Relaxed surfaces of Nb4N7Be4 (P63/m)

Miller indices refer to the conventional cell with roughly a = 7.7 Å, c = 10.4 Å. A slab's termination, or an adsorbate's site, needn't be the most stable one. Unless it was free, the lattice is the bulk crystal's, which may come from another functional.

A (0001) slab (32 Be, 56 N and 32 Nb atoms), relaxed in r2SCAN:
120
Lattice="7.8021 0 0 0 13.5137 0 0 0 25.2412" pbc="T T F"
Nb 0.006 13.51 7.577
Be 7.206 6.145 8.148
Be 3.902 2.253 8.196
Be 6.678 3.219 8.155
Be 1.715 4.208 8.153
Be 0.004 9.008 8.192
Be 2.786 9.918 8.154
Be 5.583 10.928 8.16
Be 3.353 12.876 8.161
N 0.001 4.489 8.439
N 3.906 11.275 8.443
N 7.268 1.647 8.512
N 6.633 12.23 8.507
N 1.71 13.151 8.506
N 4.298 0.659 8.616
N 2.325 2.689 8.621
N 5.083 3.366 8.61
N 0.397 7.427 8.622
N 6.241 9.476 8.612
N 1.175 10.164 8.615
N 2.676 5.394 8.675
N 5.698 6.369 8.677
N 3.342 8.504 8.675
Nb 3.902 6.754 9.74
Nb 2.704 1.007 10.035
Nb 5.582 1.825 10.031
Nb 0.616 2.887 10.023
Nb 3.419 3.911 10.021
Nb 6.09 4.783 10.006
Nb 1.114 5.841 10
Nb 6.583 7.771 10.011
Nb 1.689 8.601 10.019
Nb 4.505 9.647 10.016
Nb 7.333 10.685 10.03
Nb 2.193 11.538 10.027
Nb 4.988 12.601 10.031
Nb 0.002 0.005 10.079
N 2.77 5.506 11.302
N 5.553 6.404 11.296
N 3.38 8.36 11.308
N 7.28 1.617 11.363
N 6.665 12.257 11.365
N 1.66 13.162 11.368
N 4.325 0.635 11.485
N 2.298 2.689 11.485
N 5.091 3.409 11.475
N 7.797 4.501 11.535
N 0.409 7.401 11.472
N 6.199 9.462 11.476
N 1.183 10.186 11.487
N 3.903 11.266 11.534
Be 3.908 2.257 11.973
Be 7.088 6.176 12.045
Be 7.796 9.004 11.963
Be 6.717 3.046 12.065
Be 1.802 4.3 12.055
Be 2.817 9.796 12.06
Be 5.717 11.051 12.069
Be 3.167 12.93 12.082
Nb 3.908 6.755 12.47
Nb 7.795 0.002 12.771
Be 4.615 0.581 13.196
Be 2.099 2.457 13.187
Be 4.986 3.711 13.177
Be 0.734 7.341 13.159
Be 5.986 9.219 13.172
Be 1.084 10.475 13.181
Be 7.796 4.5 13.268
Be 3.907 11.266 13.278
N 3.906 2.256 13.707
N 7.8 9.005 13.707
N 6.612 3.348 13.767
N 1.603 4.068 13.756
N 7.378 6.122 13.756
N 2.718 10.084 13.754
N 5.504 10.808 13.766
N 3.492 12.869 13.77
N 6.15 0.353 13.945
N 1.131 1.251 13.939
N 4.423 5.14 13.878
N 2.241 7.109 13.874
N 5.038 8.014 13.876
N 0.521 11.911 13.933
Nb 2.787 0.916 15.241
Nb 5.613 1.974 15.235
Nb 0.482 2.845 15.221
Nb 3.286 3.87 15.218
Nb 6.121 4.932 15.211
Nb 1.197 5.75 15.206
Nb 3.899 6.752 15.162
Nb 6.716 7.669 15.21
Nb 1.708 8.733 15.214
Nb 4.371 9.586 15.211
Nb 7.198 10.624 15.226
Nb 2.212 11.669 15.222
Nb 5.12 12.5 15.23
Nb 7.801 0.003 15.501
N 6.005 0.388 16.565
N 1.225 1.363 16.567
N 6.62 3.391 16.631
N 1.576 4.068 16.621
N 7.405 6.097 16.625
N 2.726 10.107 16.626
N 5.463 10.794 16.629
N 0.559 11.767 16.566
N 3.504 12.844 16.619
N 4.435 5.11 16.729
N 2.191 7.12 16.736
N 5.07 8.041 16.734
N 3.9 2.268 16.802
N 7.797 8.996 16.798
Be -0.001 4.504 17.045
Be 3.897 11.263 17.049
Be 4.497 0.612 17.093
Be 2.186 2.549 17.088
Be 5.025 3.538 17.086
Be 0.548 7.394 17.08
Be 6.12 9.343 17.081
Be 1.115 10.353 17.087
Nb 3.895 6.761 17.664

A (0001) slab (16 Be, 28 N and 16 Nb atoms), relaxed in r2SCAN with the first 23 atoms held:
60
Lattice="7.8021 0 0 -3.9011 6.7568 0 0 0 24.6887" pbc="T T F"
N -0.528 1.621 11.352
N 2.761 5.489 11.352
N -2.233 6.403 11.352
N 4.327 0.644 11.465
N 2.295 2.688 11.465
N 5.081 3.425 11.465
N 0 4.505 11.53
Be 3.901 2.252 11.956
Be -1.083 3.042 12.068
Be 1.808 4.298 12.068
Be -0.725 6.173 12.068
Nb 0 0 12.621
Be 4.626 0.584 13.173
Be 2.093 2.459 13.173
Be 4.984 3.715 13.173
Be 0 4.505 13.285
N 3.901 2.252 13.711
N -1.18 3.331 13.776
N 1.606 4.069 13.776
N -0.426 6.113 13.776
N 6.134 0.353 13.89
N 1.14 1.268 13.89
N 4.429 5.135 13.89
Nb 0 0 7.543
Be -1.128 3.216 8.135
Be 1.68 4.172 8.135
Be -0.552 6.126 8.135
Be 3.901 2.252 8.182
N -0.543 1.676 8.447
N 0 4.505 8.43
N 2.721 5.449 8.447
N -2.179 6.389 8.447
N 4.298 0.666 8.599
N 2.329 2.701 8.599
N 5.076 3.389 8.599
Nb 0 0 10.017
Nb 2.703 1.009 10.011
Nb 5.577 1.836 10.011
Nb 0.618 2.891 10.009
Nb 3.424 3.912 10.011
Nb -1.706 4.777 10.009
Nb 1.089 5.846 10.009
Nb 2.792 0.906 15.219
Nb 5.622 1.965 15.219
Nb 0.454 2.818 15.216
Nb 3.289 3.886 15.219
Nb -1.687 4.954 15.216
Nb 1.233 5.741 15.216
Nb 0 0 15.383
N 6.01 0.385 16.506
N 1.229 1.36 16.506
N 4.464 5.013 16.506
N -1.179 3.371 16.605
N 1.571 4.05 16.605
N -0.392 6.093 16.605
N 3.901 2.252 16.79
Be 0 4.505 17.038
Be 4.502 0.624 17.069
Be 2.191 2.546 17.069
Be 5.01 3.587 17.069

A (10-12) slab (48 Be, 84 N and 48 Nb atoms), relaxed in r2SCAN with the first 82 atoms held:
180
Lattice="7.8021 0 0 0 17.0896 0 0 0 28.709" pbc="T T F"
Be 1.083 3.66 11.644
Nb 6.715 0.192 11.72
Nb 2.715 8.791 11.678
N 2.295 11.024 11.795
N 6.662 6.178 11.998
N 0 2.174 12.113
Be 6.72 11.673 12.055
Be 0 13.574 12.123
Be 5.709 4.798 12.16
N 4.429 14.443 12.214
Nb 0 8.005 12.286
Nb 3.901 16.549 12.286
Be 5.994 2.667 12.413
N 7.274 10.111 12.358
N 3.901 5.29 12.46
Be 3.901 10.98 12.45
Be 4.984 12.881 12.518
N 5.041 1.287 12.575
N 1.606 13.53 12.778
Be 2.818 3.805 12.929
Nb 4.988 7.273 12.853
Nb 1.186 15.763 12.895
N 4.327 9.407 13.047
N 2.233 0.563 13.135
N 1.18 4.477 13.171
N 6.622 12.947 13.229
Be 2.093 11.888 13.286
Nb 6.12 15.083 13.421
Be 0 3.249 13.501
Nb 2.208 6.444 13.495
Be 0.725 1.184 13.56
N 6.196 3.894 13.623
N 1.668 8.549 13.567
N 3.901 12.054 13.838
N 7.376 16.934 13.835
Nb 7.306 5.752 14.03
N 6.662 7.826 14.127
Nb 3.296 14.257 14.061
Be 3.176 8.806 14.275
N 4.429 16.091 14.344
Nb 3.901 1.061 14.354
N 3.373 3.12 14.365
Nb 0 9.606 14.354
Be 4.626 10.405 14.434
Nb 4.506 4.955 14.648
N 1.14 11.385 14.582
Nb 0.496 13.459 14.679
N 0.426 2.277 14.874
N 3.901 7.157 14.871
Be 7.077 0.938 15.149
N 6.134 10.662 15.142
N 1.606 15.317 15.086
Nb 5.594 12.768 15.214
Be 0 15.963 15.208
Nb 1.682 4.128 15.288
Be 5.709 7.323 15.423
N 1.18 6.264 15.48
N 6.622 14.734 15.537
N 5.569 1.558 15.574
N 3.475 9.804 15.662
Nb 6.616 3.448 15.814
Be 4.984 15.407 15.78
N 6.196 5.681 15.931
Nb 2.814 11.938 15.856
N 2.761 0.835 16.134
Be 2.818 6.33 16.191
N 3.901 13.921 16.249
Be 3.901 8.231 16.259
Be 1.808 16.544 16.296
Nb 3.901 2.662 16.423
N 0.528 9.1 16.35
Nb 0 11.206 16.423
N 3.373 4.768 16.495
Be 2.093 14.413 16.549
Be 0 5.637 16.586
N 0 17.037 16.596
Be 1.083 7.538 16.654
N 1.14 13.033 16.711
N 5.507 8.187 16.914
Nb 1.087 1.93 16.989
Nb 5.087 10.42 17.031
Be 6.72 15.551 17.065
N 3.581 3.389 7.634
Be 3.904 1.87 8.107
N 0.582 2.666 8.113
Nb 7.626 4.541 8.137
Be 1.126 1.232 8.64
N 5.465 1.801 8.749
Nb 5.014 3.975 8.768
N 6.122 5.878 8.953
Be 6.607 9.455 8.958
N 5.034 9.951 9.052
N 2.71 1.312 9.163
Nb 2.22 3.449 9.25
Be 6.072 0.354 9.301
Be 3.798 8.857 9.386
N 5.674 13.865 9.411
Nb 6.067 11.802 9.5
Be 4.733 6.38 9.643
N 2.32 9.518 9.595
N 0.008 0.317 9.687
N 3.554 5.212 9.763
Nb 7.196 2.533 9.964
Nb 3.484 11.231 9.986
N 2.792 13.152 10.021
Nb 7.67 6.39 10.081
N 7.276 8.508 10.136
N 0.501 4.365 10.179
Nb 4.053 14.592 10.221
Be 6.971 14.024 10.318
Be 0.701 16.014 10.413
N 5.036 16.729 10.418
Nb 0.581 10.301 10.507
Nb 4.374 1.72 10.595
N 4.285 7.681 10.609
N 7.74 12.503 10.801
Be 3.068 6.318 10.896
N 5.511 3.565 10.992
N 2.25 16.029 10.968
Nb 1.714 1.061 11.102
Be 3.906 4.256 11.099
Nb 5.57 9.471 11.183
Be 1.709 12.704 11.222
N 2.708 3.031 11.41
N 1.646 6.938 11.409
N 5.101 11.615 11.397
N 7.419 15.148 11.451
N 0.396 4.042 17.226
N 2.727 7.583 17.345
N 6.143 12.284 17.271
N 5.085 16.217 17.26
Be 6.015 6.513 17.397
Nb 2.249 9.736 17.549
Nb 6.082 1.084 17.609
Be 3.916 14.989 17.586
N 5.552 3.188 17.735
Be 4.626 12.891 17.68
N 2.296 15.644 17.718
N 0.049 6.64 17.945
N 3.45 11.564 17.942
Nb 3.419 0.419 18.129
Nb 7.212 8.87 18.129
N 2.773 2.51 18.316
Be 7.103 3.224 18.318
Be 0.857 5.118 18.372
Nb 3.724 4.59 18.477
N 0.548 10.689 18.541
N 7.303 14.865 18.551
N 5.151 5.946 18.709
Nb 0.213 12.755 18.66
Nb 0.594 16.688 18.766
Nb 4.371 8.074 18.858
N 4.331 14.02 18.938
N 7.789 1.823 19.046
N 2.098 5.31 19.34
Nb 1.757 7.357 19.286
N 5.568 9.952 19.282
Nb 5.579 15.851 19.344
Be 1.725 1.767 19.431
Be 3.195 12.583 19.381
N 5.061 0.828 19.598
N 2.706 9.26 19.66
Be 3.839 10.48 19.724
Be 1.114 9.714 19.822
N 1.688 13.401 19.788
Nb 2.675 15.197 19.795
N 2.325 0.292 19.992
Nb 6.59 6.679 19.975
Be 5.651 11.472 20.013
Be 6.668 0.914 20.081
N 0.048 8.458 20.209
N 6.692 12.723 20.224
Be 6.252 8.979 20.49
Be 3.884 0.127 20.597
N 4.141 11.838 20.599
Nb 7.657 14.581 20.627
N 7.217 16.545 20.595
N 5.293 7.693 20.822
Nb 4.943 13.697 20.951
N 4.226 15.599 21.111
